Relaxed surfaces of Zr4FeN2 (Cmcm)

Miller indices refer to the conventional cell with roughly a = 3.3 Å, b = 11.1 Å, c = 11.7 Å. A slab's termination, or an adsorbate's site, needn't be the most stable one. Unless it was free, the lattice is the bulk crystal's, which may come from another functional.

A (130) slab with H added as an adsorbate (12 Fe, 1 H, 24 N and 48 Zr atoms, net moment 15.7 μB), relaxed in RPBE with the first 44 atoms held:
85
Lattice="11.7493 0 0 0 14.8577 0 0 0 21.5459" pbc="T T F"
Fe 8.812 5.273 6.212
Fe 8.812 12.702 6.212
Zr 8.812 2.708 6.427
Zr 8.812 10.137 6.427
Zr 7.153 7.398 6.709
Zr 10.471 7.398 6.709
Zr 7.153 14.827 6.709
Zr 10.471 14.827 6.709
N 6.602 2.169 6.801
N 11.022 2.169 6.801
N 6.602 9.598 6.801
N 11.022 9.598 6.801
Zr 5.973 4.367 7.213
Zr 11.651 4.367 7.213
N 0.711 6.579 7.232
N 5.164 6.579 7.232
Zr 5.973 11.796 7.213
Zr 11.651 11.796 7.213
N 0.711 14.007 7.232
N 5.164 14.007 7.232
Zr 1.241 1.378 7.592
Zr 4.633 1.378 7.592
Zr 1.241 8.806 7.592
Zr 4.633 8.806 7.592
Fe 2.937 3.465 7.818
Zr 2.937 6.041 7.758
Fe 2.937 10.894 7.818
Zr 2.937 13.47 7.758
Fe 8.812 0.074 8.688
Fe 8.812 7.503 8.688
Zr 8.812 4.943 8.782
Zr 8.812 12.372 8.782
Zr 7.219 2.128 9.111
Zr 10.405 2.128 9.111
Zr 7.219 9.556 9.111
Zr 10.405 9.556 9.111
N 6.596 4.375 9.287
N 11.028 4.375 9.287
N 6.596 11.804 9.287
N 11.028 11.804 9.287
Zr 0 6.577 9.523
Zr 5.875 6.577 9.523
Zr 0 14.006 9.523
Zr 5.875 14.006 9.523
N 0.72 1.349 9.76
N 5.155 1.349 9.759
N 0.722 8.777 9.758
N 5.154 8.777 9.759
Zr 1.34 3.598 9.935
Zr 4.534 3.598 9.934
Zr 1.345 11.023 9.936
Zr 4.531 11.022 9.936
Zr 2.938 0.786 10.253
Zr 2.938 8.196 10.273
Fe 2.936 5.642 10.364
Fe 2.938 13.08 10.358
Fe 8.809 2.253 11.232
Fe 8.812 9.69 11.238
Zr 8.814 7.112 11.286
Zr 8.812 14.541 11.289
Zr 7.119 4.344 11.453
Zr 10.503 4.342 11.451
Zr 7.109 11.789 11.455
Zr 10.516 11.789 11.455
Zr 0.101 1.351 11.834
Zr 5.774 1.351 11.833
N 6.587 6.574 11.814
N 11.031 6.573 11.816
Zr 0.096 8.789 11.834
Zr 5.781 8.789 11.835
N 6.572 14.012 11.809
N 11.052 14.011 11.809
N 0.724 3.557 12.246
N 5.149 3.559 12.246
N 0.719 10.974 12.23
N 5.156 10.974 12.23
Zr 1.266 5.749 12.335
Zr 4.602 5.753 12.334
Zr 1.307 13.179 12.361
Zr 4.569 13.18 12.361
Zr 2.939 3.023 12.621
Zr 2.937 10.442 12.593
Fe 2.938 0.502 12.803
Fe 2.932 7.855 12.902
H 2.938 12.363 13.553

A (130) slab with H added as an adsorbate (12 Fe, 1 H, 24 N and 48 Zr atoms, net moment 14.2 μB), relaxed in RPBE with the first 44 atoms held:
85
Lattice="11.7493 0 0 0 14.8577 0 0 0 21.5459" pbc="T T F"
Fe 8.812 5.273 6.212
Fe 8.812 12.702 6.212
Zr 8.812 2.708 6.427
Zr 8.812 10.137 6.427
Zr 7.153 7.398 6.709
Zr 10.471 7.398 6.709
Zr 7.153 14.827 6.709
Zr 10.471 14.827 6.709
N 6.602 2.169 6.801
N 11.022 2.169 6.801
N 6.602 9.598 6.801
N 11.022 9.598 6.801
Zr 5.973 4.367 7.213
Zr 11.651 4.367 7.213
N 0.711 6.579 7.232
N 5.164 6.579 7.232
Zr 5.973 11.796 7.213
Zr 11.651 11.796 7.213
N 0.711 14.007 7.232
N 5.164 14.007 7.232
Zr 1.241 1.378 7.592
Zr 4.633 1.378 7.592
Zr 1.241 8.806 7.592
Zr 4.633 8.806 7.592
Fe 2.937 3.465 7.818
Zr 2.937 6.041 7.758
Fe 2.937 10.894 7.818
Zr 2.937 13.47 7.758
Fe 8.812 0.074 8.688
Fe 8.812 7.503 8.688
Zr 8.812 4.943 8.782
Zr 8.812 12.372 8.782
Zr 7.219 2.128 9.111
Zr 10.405 2.128 9.111
Zr 7.219 9.556 9.111
Zr 10.405 9.556 9.111
N 6.596 4.375 9.287
N 11.028 4.375 9.287
N 6.596 11.804 9.287
N 11.028 11.804 9.287
Zr 0 6.577 9.523
Zr 5.875 6.577 9.523
Zr 0 14.006 9.523
Zr 5.875 14.006 9.523
N 0.722 1.351 9.761
N 5.157 1.351 9.756
N 0.721 8.779 9.758
N 5.154 8.782 9.759
Zr 1.345 3.6 9.935
Zr 4.534 3.6 9.935
Zr 1.341 11.028 9.941
Zr 4.523 11.035 9.936
Zr 2.941 0.79 10.235
Zr 2.939 8.213 10.265
Fe 2.939 5.653 10.356
Fe 2.918 13.093 10.371
Fe 8.818 2.265 11.229
Fe 8.807 9.688 11.231
Zr 8.815 7.109 11.287
Zr 8.814 14.546 11.284
Zr 10.492 11.763 11.449
Zr 7.118 4.344 11.455
Zr 10.515 4.335 11.457
Zr 7.102 11.784 11.46
Zr 5.769 1.344 11.833
N 6.584 6.579 11.812
N 11.043 6.571 11.815
Zr 0.099 8.785 11.834
Zr 5.776 8.787 11.832
N 6.581 14.003 11.814
N 11.022 13.984 11.794
Zr 0.151 1.344 11.856
N 5.144 3.553 12.244
N 0.723 10.973 12.249
N 5.141 10.993 12.238
N 0.751 3.552 12.253
Zr 1.282 5.755 12.336
Zr 4.598 5.754 12.336
Zr 4.569 13.221 12.334
Zr 1.231 13.171 12.382
Zr 2.955 3.005 12.626
Zr 2.941 10.452 12.619
Fe 2.856 0.471 12.729
Fe 2.947 7.878 12.831
H 1.351 0.216 13.44

A (130) slab with H added as an adsorbate (12 Fe, 1 H, 24 N and 48 Zr atoms, net moment 13.6 μB), relaxed in RPBE with the first 44 atoms held:
85
Lattice="11.7493 0 0 0 14.8577 0 0 0 21.5459" pbc="T T F"
Fe 8.812 5.273 6.212
Fe 8.812 12.702 6.212
Zr 8.812 2.708 6.427
Zr 8.812 10.137 6.427
Zr 7.153 7.398 6.709
Zr 10.471 7.398 6.709
Zr 7.153 14.827 6.709
Zr 10.471 14.827 6.709
N 6.602 2.169 6.801
N 11.022 2.169 6.801
N 6.602 9.598 6.801
N 11.022 9.598 6.801
Zr 5.973 4.367 7.213
Zr 11.651 4.367 7.213
N 0.711 6.579 7.232
N 5.164 6.579 7.232
Zr 5.973 11.796 7.213
Zr 11.651 11.796 7.213
N 0.711 14.007 7.232
N 5.164 14.007 7.232
Zr 1.241 1.378 7.592
Zr 4.633 1.378 7.592
Zr 1.241 8.806 7.592
Zr 4.633 8.806 7.592
Fe 2.937 3.465 7.818
Zr 2.937 6.041 7.758
Fe 2.937 10.894 7.818
Zr 2.937 13.47 7.758
Fe 8.812 0.074 8.688
Fe 8.812 7.503 8.688
Zr 8.812 4.943 8.782
Zr 8.812 12.372 8.782
Zr 7.219 2.128 9.111
Zr 10.405 2.128 9.111
Zr 7.219 9.556 9.111
Zr 10.405 9.556 9.111
N 6.596 4.375 9.287
N 11.028 4.375 9.287
N 6.596 11.804 9.287
N 11.028 11.804 9.287
Zr 0 6.577 9.523
Zr 5.875 6.577 9.523
Zr 0 14.006 9.523
Zr 5.875 14.006 9.523
N 0.72 1.349 9.759
N 5.155 1.349 9.759
N 0.718 8.776 9.761
N 5.157 8.776 9.761
Zr 1.344 3.596 9.936
Zr 4.53 3.596 9.936
Zr 1.345 11.023 9.939
Zr 4.53 11.023 9.939
Zr 2.937 0.781 10.27
Zr 2.937 8.211 10.266
Fe 2.937 5.652 10.362
Fe 2.937 13.077 10.367
Fe 8.812 2.261 11.233
Fe 8.812 9.748 11.222
Zr 8.812 7.139 11.293
Zr 8.812 14.543 11.288
Zr 7.123 11.762 11.449
Zr 10.501 11.762 11.449
Zr 7.117 4.347 11.453
Zr 10.507 4.347 11.453
Zr 0.095 1.359 11.833
Zr 5.78 1.359 11.833
N 6.581 6.574 11.806
N 11.043 6.574 11.806
Zr 0.084 8.786 11.836
Zr 5.791 8.786 11.836
N 6.584 14.013 11.816
N 11.04 14.013 11.816
N 0.727 3.56 12.246
N 5.147 3.56 12.246
N 0.723 10.983 12.248
N 5.152 10.983 12.248
Zr 1.278 5.758 12.339
Zr 4.597 5.758 12.339
Zr 1.273 13.183 12.338
Zr 4.602 13.183 12.338
Zr 2.937 3.019 12.619
H 8.812 8.825 12.564
Zr 2.937 10.439 12.615
Fe 2.937 0.444 12.84
Fe 2.937 7.88 12.84

A (130) slab with OH added as an adsorbate (12 Fe, 1 H, 24 N, 1 O and 48 Zr atoms, net moment 16.3 μB), relaxed in RPBE with the first 44 atoms held:
86
Lattice="11.7493 0 0 0 14.8577 0 0 0 21.5459" pbc="T T F"
Fe 8.812 5.273 6.212
Fe 8.812 12.702 6.212
Zr 8.812 2.708 6.427
Zr 8.812 10.137 6.427
Zr 7.153 7.398 6.709
Zr 10.471 7.398 6.709
Zr 7.153 14.827 6.709
Zr 10.471 14.827 6.709
N 6.602 2.169 6.801
N 11.022 2.169 6.801
N 6.602 9.598 6.801
N 11.022 9.598 6.801
Zr 5.973 4.367 7.213
Zr 11.651 4.367 7.213
N 0.711 6.579 7.232
N 5.164 6.579 7.232
Zr 5.973 11.796 7.213
Zr 11.651 11.796 7.213
N 0.711 14.007 7.232
N 5.164 14.007 7.232
Zr 1.241 1.378 7.592
Zr 4.633 1.378 7.592
Zr 1.241 8.806 7.592
Zr 4.633 8.806 7.592
Fe 2.937 3.465 7.818
Zr 2.937 6.041 7.758
Fe 2.937 10.894 7.818
Zr 2.937 13.47 7.758
Fe 8.812 0.074 8.688
Fe 8.812 7.503 8.688
Zr 8.812 4.943 8.782
Zr 8.812 12.372 8.782
Zr 7.219 2.128 9.111
Zr 10.405 2.128 9.111
Zr 7.219 9.556 9.111
Zr 10.405 9.556 9.111
N 6.596 4.375 9.287
N 11.028 4.375 9.287
N 6.596 11.804 9.287
N 11.028 11.804 9.287
Zr 0 6.577 9.523
Zr 5.875 6.577 9.523
Zr 0 14.006 9.523
Zr 5.875 14.006 9.523
N 0.72 1.35 9.759
N 5.155 1.35 9.759
N 0.721 8.779 9.758
N 5.153 8.779 9.758
Zr 1.341 3.598 9.933
Zr 4.534 3.598 9.933
Zr 1.346 11.025 9.94
Zr 4.529 11.025 9.941
Zr 2.937 0.783 10.251
Zr 2.937 8.196 10.274
Fe 2.937 5.645 10.37
Fe 2.938 13.081 10.394
Fe 8.811 2.25 11.236
Fe 8.812 9.681 11.238
Zr 8.812 7.105 11.285
Zr 8.812 14.541 11.292
Zr 7.123 11.783 11.446
Zr 10.502 11.783 11.445
Zr 7.12 4.343 11.452
Zr 10.504 4.343 11.452
Zr 0.11 1.355 11.837
Zr 5.765 1.355 11.837
N 6.588 6.572 11.813
N 11.035 6.571 11.813
Zr 0.092 8.79 11.833
Zr 5.782 8.791 11.834
N 6.565 14.002 11.812
N 11.061 14.002 11.812
N 0.722 3.564 12.247
N 5.153 3.565 12.247
N 0.702 10.97 12.216
N 5.173 10.97 12.217
Zr 1.266 5.758 12.34
Zr 4.609 5.758 12.339
Zr 1.281 13.18 12.384
Zr 4.595 13.18 12.384
Zr 2.937 3.029 12.612
Zr 2.937 10.427 12.609
Fe 2.937 0.548 12.821
Fe 2.937 7.879 12.915
O 2.941 12.366 13.841
H 2.939 12.514 14.799

A (130) slab with CO added as an adsorbate (1 C, 16 Fe, 32 N, 1 O and 64 Zr atoms, net moment 14.8 μB), relaxed in RPBE with the first 56 atoms held:
114
Lattice="11.7493 0 0 0 14.8577 0 0 0 24.0058" pbc="T T F"
Fe 8.812 5.271 6.202
Fe 8.812 12.7 6.202
Zr 8.812 2.699 6.431
Zr 8.812 10.128 6.431
Zr 7.148 7.399 6.695
Zr 10.476 7.399 6.695
Zr 7.148 14.828 6.695
Zr 10.476 14.828 6.695
N 6.599 2.171 6.805
N 11.025 2.171 6.805
N 6.599 9.6 6.805
N 11.025 9.6 6.805
Zr 5.951 4.358 7.207
Zr 11.673 4.358 7.207
N 0.701 6.576 7.249
N 5.174 6.576 7.249
Zr 5.951 11.787 7.207
Zr 11.673 11.787 7.207
N 0.701 14.005 7.249
N 5.174 14.005 7.249
Zr 1.249 1.386 7.604
Zr 4.626 1.386 7.604
Zr 1.249 8.815 7.604
Zr 4.626 8.815 7.604
Fe 2.937 3.465 7.838
Zr 2.937 6.038 7.76
Fe 2.937 10.893 7.838
Zr 2.937 13.466 7.76
Fe 8.812 0.078 8.634
Fe 8.812 7.506 8.634
Zr 8.812 4.929 8.754
Zr 8.812 12.358 8.754
Zr 7.209 2.132 9.116
Zr 10.415 2.132 9.116
Zr 7.209 9.561 9.116
Zr 10.415 9.561 9.116
N 6.569 4.37 9.262
N 11.055 4.37 9.262
N 6.569 11.799 9.262
N 11.055 11.799 9.262
Zr 0.001 6.584 9.56
Zr 5.874 6.584 9.56
Zr 0.001 14.013 9.56
Zr 5.874 14.013 9.56
N 0.72 1.341 9.755
N 5.154 1.341 9.755
N 0.72 8.77 9.755
N 5.154 8.77 9.755
Zr 1.32 3.568 10.002
Zr 4.555 3.568 10.002
Zr 1.32 10.997 10.002
Zr 4.555 10.997 10.002
Zr 2.937 0.763 10.269
Fe 2.937 5.657 10.27
Zr 2.937 8.192 10.269
Fe 2.937 13.086 10.27
Zr 8.81 7.153 11.243
Fe 8.811 9.69 11.235
Zr 8.81 14.59 11.233
Fe 8.817 2.281 11.254
Zr 7.179 4.347 11.498
Zr 10.444 4.356 11.48
Zr 7.195 11.777 11.501
Zr 10.428 11.779 11.5
N 11.027 14.007 11.748
N 6.593 6.577 11.767
N 11.029 6.58 11.757
N 6.593 14.011 11.751
Zr 11.743 1.335 11.946
Zr 0.001 8.764 11.943
Zr 5.872 8.765 11.942
Zr 5.871 1.343 11.956
N 0.691 3.543 12.243
N 0.693 10.977 12.242
N 5.178 10.976 12.243
N 5.187 3.543 12.26
Zr 1.335 5.786 12.388
Zr 4.538 5.779 12.392
Zr 1.333 13.215 12.388
Zr 4.539 13.212 12.387
Zr 2.943 2.986 12.76
Zr 2.935 10.42 12.752
Fe 2.938 0.408 12.876
Fe 2.932 7.843 12.869
Fe 8.802 4.454 13.736
Zr 8.81 9.309 13.738
Fe 8.813 11.886 13.664
Zr 8.809 1.892 13.756
Zr 7.114 6.535 13.9
Zr 10.506 6.531 13.889
Zr 7.12 13.954 13.9
Zr 10.499 13.954 13.899
N 6.574 1.3 14.237
N 11.033 1.333 14.251
Zr 0.061 3.561 14.29
N 6.573 8.763 14.25
N 11.041 8.779 14.257
Zr 0.071 10.988 14.297
Zr 5.799 10.985 14.298
Zr 5.788 3.565 14.376
N 0.715 5.743 14.698
N 5.13 5.765 14.689
N 0.723 13.179 14.7
N 5.148 13.171 14.699
Zr 1.266 0.523 14.809
Zr 4.597 0.518 14.817
Zr 1.266 7.949 14.808
Zr 4.59 7.951 14.809
Zr 2.927 5.217 15.068
Zr 2.934 12.65 15.074
Fe 2.936 2.642 15.319
C 8.094 4.175 15.283
Fe 2.929 10.077 15.303
O 7.407 3.894 16.272

A (130) slab with S added as an adsorbate (16 Fe, 32 N, 1 S and 64 Zr atoms, net moment 16.8 μB), relaxed in RPBE with the first 56 atoms held:
113
Lattice="11.7493 0 0 0 14.8577 0 0 0 24.0058" pbc="T T F"
Fe 8.812 5.271 6.202
Fe 8.812 12.7 6.202
Zr 8.812 2.699 6.431
Zr 8.812 10.128 6.431
Zr 7.148 7.399 6.695
Zr 10.476 7.399 6.695
Zr 7.148 14.828 6.695
Zr 10.476 14.828 6.695
N 6.599 2.171 6.805
N 11.025 2.171 6.805
N 6.599 9.6 6.805
N 11.025 9.6 6.805
Zr 5.951 4.358 7.207
Zr 11.673 4.358 7.207
N 0.701 6.576 7.249
N 5.174 6.576 7.249
Zr 5.951 11.787 7.207
Zr 11.673 11.787 7.207
N 0.701 14.005 7.249
N 5.174 14.005 7.249
Zr 1.249 1.386 7.604
Zr 4.626 1.386 7.604
Zr 1.249 8.815 7.604
Zr 4.626 8.815 7.604
Fe 2.937 3.465 7.838
Zr 2.937 6.038 7.76
Fe 2.937 10.893 7.838
Zr 2.937 13.466 7.76
Fe 8.812 0.078 8.634
Fe 8.812 7.506 8.634
Zr 8.812 4.929 8.754
Zr 8.812 12.358 8.754
Zr 7.209 2.132 9.116
Zr 10.415 2.132 9.116
Zr 7.209 9.561 9.116
Zr 10.415 9.561 9.116
N 6.569 4.37 9.262
N 11.055 4.37 9.262
N 6.569 11.799 9.262
N 11.055 11.799 9.262
Zr 0.001 6.584 9.56
Zr 5.874 6.584 9.56
Zr 0.001 14.013 9.56
Zr 5.874 14.013 9.56
N 0.72 1.341 9.755
N 5.154 1.341 9.755
N 0.72 8.77 9.755
N 5.154 8.77 9.755
Zr 1.32 3.568 10.002
Zr 4.555 3.568 10.002
Zr 1.32 10.997 10.002
Zr 4.555 10.997 10.002
Zr 2.937 0.763 10.269
Fe 2.937 5.657 10.27
Zr 2.937 8.192 10.269
Fe 2.937 13.086 10.27
Fe 8.812 2.263 11.223
Zr 8.812 7.153 11.239
Fe 8.812 9.688 11.237
Zr 8.812 14.584 11.224
Zr 7.193 4.351 11.503
Zr 10.431 4.352 11.503
Zr 7.194 11.774 11.496
Zr 10.43 11.774 11.497
N 6.593 6.578 11.751
N 11.031 6.578 11.751
N 6.592 14.004 11.75
N 11.031 14.004 11.751
Zr 5.882 1.338 11.938
Zr 11.741 1.338 11.938
Zr -0.001 8.76 11.947
Zr 5.875 8.76 11.947
N 0.696 3.543 12.248
N 5.179 3.543 12.248
N 0.696 10.978 12.249
N 5.179 10.978 12.25
Zr 1.335 5.779 12.393
Zr 4.54 5.779 12.394
Zr 1.337 13.216 12.391
Zr 4.538 13.216 12.391
Zr 2.937 2.978 12.781
Zr 2.937 10.418 12.77
Fe 2.937 0.398 12.891
Fe 2.937 7.848 12.881
Zr 8.812 1.889 13.733
Fe 8.813 4.465 13.67
Zr 8.812 9.3 13.749
Fe 8.81 11.866 13.653
Zr 7.121 6.527 13.903
Zr 10.502 6.526 13.902
Zr 7.151 13.957 13.883
Zr 10.472 13.956 13.884
N 6.609 1.34 14.238
N 11.015 1.341 14.238
Zr 0.063 3.559 14.298
Zr 5.811 3.559 14.298
N 6.573 8.772 14.258
N 11.05 8.773 14.257
Zr 0.079 10.995 14.3
Zr 5.798 10.996 14.299
N 0.732 5.749 14.706
N 5.143 5.75 14.707
N 0.69 13.173 14.652
N 5.185 13.172 14.652
Zr 1.224 0.518 14.839
Zr 4.65 0.519 14.838
Zr 1.267 7.947 14.811
Zr 4.607 7.947 14.811
Zr 2.937 5.22 15.08
Zr 2.937 12.744 15.12
Fe 2.938 2.584 15.374
Fe 2.934 10.109 15.351
S 2.937 0.251 16.73

A (130) slab (20 Fe, 40 N and 80 Zr atoms), relaxed in r2SCAN:
140
Lattice="11.6389 0 0 0 14.8238 0 0 0 26.4283" pbc="T T F"
Fe 8.729 5.29 7.434
Fe 8.729 12.702 7.434
Zr 8.729 2.744 7.676
Zr 8.729 10.156 7.676
Zr 7.077 0.026 7.937
Zr 10.381 0.026 7.937
Zr 7.077 7.438 7.937
Zr 10.381 7.438 7.937
N 6.53 2.217 8.069
N 10.928 2.217 8.069
N 6.53 9.628 8.069
N 10.928 9.628 8.069
Zr 5.885 4.396 8.446
Zr 11.573 4.396 8.446
Zr 5.885 11.808 8.446
Zr 11.573 11.808 8.446
N 0.69 6.615 8.526
N 5.129 6.615 8.526
N 0.69 14.027 8.526
N 5.129 14.027 8.526
Zr 1.239 1.425 8.853
Zr 4.58 1.425 8.853
Zr 1.239 8.837 8.853
Zr 4.58 8.837 8.853
Fe 2.91 3.534 8.997
Zr 2.91 6.08 8.97
Fe 2.91 10.946 8.997
Zr 2.91 13.492 8.97
Fe 8.729 0.107 9.875
Fe 8.729 7.519 9.875
Zr 8.729 4.941 10.023
Zr 8.729 12.353 10.023
Zr 7.134 2.189 10.343
Zr 10.324 2.189 10.343
Zr 7.134 9.601 10.343
Zr 10.324 9.601 10.343
N 6.498 4.421 10.509
N 10.96 4.421 10.509
N 6.498 11.832 10.509
N 10.96 11.832 10.509
Zr 0.009 6.617 10.797
Zr 5.81 6.617 10.797
Zr 0.009 14.029 10.797
Zr 5.81 14.029 10.797
N 0.711 1.395 10.996
N 5.109 1.395 10.996
N 0.711 8.807 10.996
N 5.109 8.807 10.996
Zr 1.316 3.623 11.246
Zr 4.503 3.623 11.246
Zr 1.316 11.035 11.246
Zr 4.503 11.035 11.246
Zr 2.91 0.858 11.507
Fe 2.91 5.735 11.512
Zr 2.91 8.27 11.507
Fe 2.91 13.147 11.512
Fe 8.729 2.315 12.407
Fe 8.729 9.727 12.407
Zr 8.729 7.166 12.481
Zr 8.729 14.578 12.481
Zr 7.116 4.408 12.74
Zr 10.343 4.408 12.74
Zr 7.116 11.819 12.74
Zr 10.343 11.819 12.74
N 6.506 6.62 12.968
N 10.952 6.62 12.968
N 6.506 14.032 12.968
N 10.952 14.032 12.968
Zr 0 1.403 13.214
Zr 5.819 1.403 13.214
Zr 0 8.815 13.214
Zr 5.819 8.815 13.214
N 0.687 3.598 13.46
N 5.133 3.598 13.46
N 0.687 11.01 13.46
N 5.133 11.01 13.46
Zr 1.296 5.81 13.688
Zr 4.523 5.81 13.688
Zr 1.296 13.222 13.688
Zr 4.523 13.222 13.688
Zr 2.91 3.052 13.947
Zr 2.91 10.464 13.947
Fe 2.91 0.491 14.021
Fe 2.91 7.903 14.021
Zr 8.729 1.948 14.921
Fe 8.729 4.483 14.916
Zr 8.729 9.36 14.921
Fe 8.729 11.895 14.916
Zr 7.136 6.595 15.182
Zr 10.323 6.595 15.182
Zr 7.136 14.007 15.182
Zr 10.323 14.007 15.182
N 6.53 1.411 15.433
N 10.928 1.411 15.433
N 6.53 8.823 15.433
N 10.928 8.823 15.433
Zr 5.829 3.601 15.631
Zr 11.63 3.601 15.631
Zr 5.829 11.013 15.631
Zr 11.63 11.013 15.631
N 0.678 5.797 15.919
N 5.141 5.797 15.919
N 0.678 13.209 15.919
N 5.141 13.209 15.919
Zr 1.315 0.617 16.085
Zr 4.505 0.617 16.085
Zr 1.315 8.029 16.085
Zr 4.505 8.029 16.085
Zr 2.91 5.277 16.406
Zr 2.91 12.689 16.406
Fe 2.91 2.699 16.554
Fe 2.91 10.111 16.554
Fe 8.729 6.684 17.432
Fe 8.729 14.096 17.432
Zr 8.729 4.138 17.458
Zr 8.729 11.55 17.458
Zr 7.059 1.381 17.576
Zr 10.4 1.381 17.576
Zr 7.059 8.793 17.576
Zr 10.4 8.793 17.576
N 6.51 3.603 17.903
N 10.949 3.603 17.903
N 6.51 11.015 17.903
N 10.949 11.015 17.903
Zr 0.066 5.822 17.983
Zr 5.753 5.822 17.983
Zr 0.066 13.233 17.983
Zr 5.753 13.233 17.983
N 0.711 0.59 18.36
N 5.108 0.59 18.36
N 0.711 8.001 18.36
N 5.108 8.001 18.36
Zr 1.258 2.78 18.491
Zr 4.562 2.78 18.491
Zr 1.258 10.192 18.491
Zr 4.562 10.192 18.491
Zr 2.91 0.062 18.752
Zr 2.91 7.474 18.752
Fe 2.91 4.928 18.994
Fe 2.91 12.34 18.994

A (012) slab (8 Fe, 16 N and 32 Zr atoms, net moment 0.6 μB), relaxed in r2SCAN:
56
Lattice="3.2999 0 0 0 24.9486 0 0 0 25.2914" pbc="T T F"
N 1.65 1.735 7.868
Fe 1.65 20.281 7.985
Zr 0 8.436 8.49
Zr 0 12.063 8.586
Zr 1.65 24.821 8.649
Zr 0 2.642 8.724
Zr 1.65 5.667 8.784
N 1.65 13.595 8.763
N 1.65 16.763 9.007
Zr 0 15.146 9.096
Zr 0 18.32 9.096
Zr 0 21.894 9.287
Fe 1.65 10.055 9.404
N 0 6.658 9.935
N 1.65 3.803 10.019
Fe 0 0.254 10.583
Zr 1.65 13.143 11.1
Zr 0 4.794 11.223
Zr 1.65 7.629 11.274
Zr 1.65 16.83 11.261
N 0 18.432 11.339
Zr 0 10.474 11.397
Zr 1.65 20.032 11.455
N 0 21.655 11.5
Zr 1.65 2.013 11.613
Zr 1.65 23.301 11.568
Fe 0 14.903 11.944
N 0 8.602 12.616
N 1.65 11.467 12.675
Fe 1.65 5.166 13.347
Zr 0 18.056 13.678
Zr 0 21.716 13.724
Zr 0 0.037 13.837
N 1.65 23.362 13.791
Zr 1.65 9.595 13.894
N 1.65 1.637 13.952
Zr 0 3.238 14.03
Zr 0 12.44 14.018
Zr 1.65 15.275 14.069
Zr 0 6.926 14.191
Fe 1.65 19.814 14.708
N 0 16.266 15.273
N 1.65 13.411 15.357
Fe 0 10.013 15.888
Zr 1.65 23.123 16.005
Zr 1.65 1.749 16.196
Zr 1.65 4.923 16.195
N 0 3.306 16.284
N 0 6.473 16.529
Zr 0 14.402 16.508
Zr 1.65 17.427 16.568
Zr 0 20.196 16.643
Zr 1.65 8.006 16.706
Zr 1.65 11.632 16.801
Fe 0 24.736 17.307
N 0 18.334 17.424

A (132) slab (20 Fe, 40 N and 80 Zr atoms), relaxed in r2SCAN:
140
Lattice="13.3799 0 0 -4.8831 13.9964 0 0 0 25.9309" pbc="T T F"
Zr -1.31 6.068 7.631
Zr -3.752 13.066 7.631
Fe 5.223 1.701 7.945
Fe 2.782 8.7 7.945
N 1.084 1.138 8.107
Zr 4.497 4.087 8.068
N -1.357 8.136 8.107
Zr 2.055 11.085 8.068
N 6.187 5.353 8.408
N 3.745 12.351 8.408
Zr 7.276 0.254 8.507
N 8.977 1.648 8.52
Zr 4.834 7.253 8.507
N 6.536 8.646 8.52
Zr 0.789 3.412 8.588
Zr 7.599 3.468 8.645
Zr 7.805 6.753 8.594
Zr -1.653 10.41 8.588
Zr 5.158 10.467 8.645
Zr 5.364 13.751 8.594
Zr 10.796 2.916 8.908
N 0.413 5.703 8.879
Zr 8.355 9.914 8.908
N -2.028 12.701 8.879
Fe 10.11 5.276 8.956
Fe 7.669 12.274 8.956
Zr 2.756 0.964 9.384
Zr 0.314 7.962 9.384
Zr 13.045 0.707 9.766
Zr 10.603 7.705 9.766
Fe 3.261 3.438 10.135
Zr 2.495 5.836 10.065
Fe 0.82 10.437 10.135
Zr 0.053 12.834 10.065
N -0.608 2.976 10.155
N -3.049 9.974 10.155
Zr 5.559 1.97 10.633
Zr 3.117 8.968 10.633
N 6.903 0.087 10.654
Zr -0.851 5.231 10.721
N 4.462 7.086 10.654
Zr -3.292 12.23 10.721
N 7.306 3.4 10.79
Zr 5.901 5.275 10.774
N 4.864 10.398 10.79
Zr 3.46 12.273 10.774
Zr 8.663 1.512 10.878
Zr 6.222 8.511 10.878
Fe 10.813 0.037 11.066
Fe 8.371 7.035 11.066
N 1.418 0.488 11.167
Zr 9.241 4.628 11.226
N -1.024 7.486 11.167
Zr 6.799 11.626 11.226
Zr 1.125 2.715 11.637
Zr -1.316 9.713 11.637
Zr 11.443 2.495 12.029
Zr 9.001 9.493 12.029
Zr 3.342 0.576 12.49
N 11.156 4.745 12.494
Fe 1.706 5.158 12.478
Zr 0.9 7.574 12.49
N 8.714 11.743 12.494
Fe -0.736 12.157 12.478
N 5.279 1.838 12.899
Zr 3.93 3.709 12.876
N 2.837 8.836 12.899
Zr 1.489 10.707 12.876
Zr 0 0 12.965
Zr 6.69 0 12.965
N 5.659 5.16 13.031
Zr -2.442 6.998 12.965
Zr 4.248 6.998 12.965
N 3.218 12.158 13.031
Zr 7.008 3.289 13.055
Zr 4.566 10.287 13.055
N -0.218 2.254 13.437
Zr 7.596 6.422 13.441
N -2.659 9.252 13.437
Zr 5.155 13.421 13.441
Fe 9.233 1.84 13.453
Fe 6.791 8.838 13.453
Zr -0.505 4.503 13.901
Zr -2.946 11.501 13.901
Zr 9.813 4.283 14.294
Zr 7.371 11.282 14.294
Zr 1.697 2.37 14.705
Zr -0.744 9.369 14.705
N 9.52 6.511 14.764
N 7.079 13.509 14.764
Fe 0.125 6.961 14.865
Fe -2.316 13.959 14.865
N 3.633 3.598 15.141
Zr 2.275 5.486 15.053
N 1.191 10.597 15.141
Zr -0.167 12.484 15.053
Zr 5.037 1.724 15.157
Zr 11.789 1.767 15.21
Zr 2.596 8.722 15.157
Zr 9.347 8.765 15.21
Zr 5.38 5.028 15.298
N 4.035 6.911 15.277
Zr 2.938 12.026 15.298
N 1.594 13.909 15.277
Fe 7.677 3.56 15.796
N 11.546 4.023 15.776
Fe 5.235 10.558 15.796
N 9.104 11.021 15.776
Zr 8.444 1.162 15.866
Zr 6.002 8.161 15.866
Zr -2.106 6.291 16.165
Zr -4.548 13.29 16.165
Zr 8.183 6.035 16.546
Zr 5.741 13.033 16.546
Fe 0.828 1.722 16.974
Zr 0.142 4.083 17.023
Fe -1.614 8.72 16.974
Zr -2.299 11.081 17.023
N 10.525 1.295 17.052
N 8.084 8.294 17.052
Zr 3.133 0.245 17.337
Zr 3.339 3.53 17.286
Zr 10.149 3.587 17.343
Zr 0.691 7.244 17.337
Zr 0.898 10.528 17.286
Zr 7.708 10.585 17.343
N 1.961 5.35 17.411
Zr 3.662 6.744 17.423
N -0.481 12.349 17.411
Zr 1.221 13.742 17.423
N 4.751 1.645 17.522
N 2.31 8.644 17.522
N 9.854 5.86 17.824
N 7.412 12.859 17.824
Zr 6.442 2.911 17.863
Zr 4 9.909 17.863
Fe 5.715 5.297 17.986
Fe 3.274 12.295 17.986
Zr 12.249 0.93 18.3
Zr 9.807 7.928 18.3
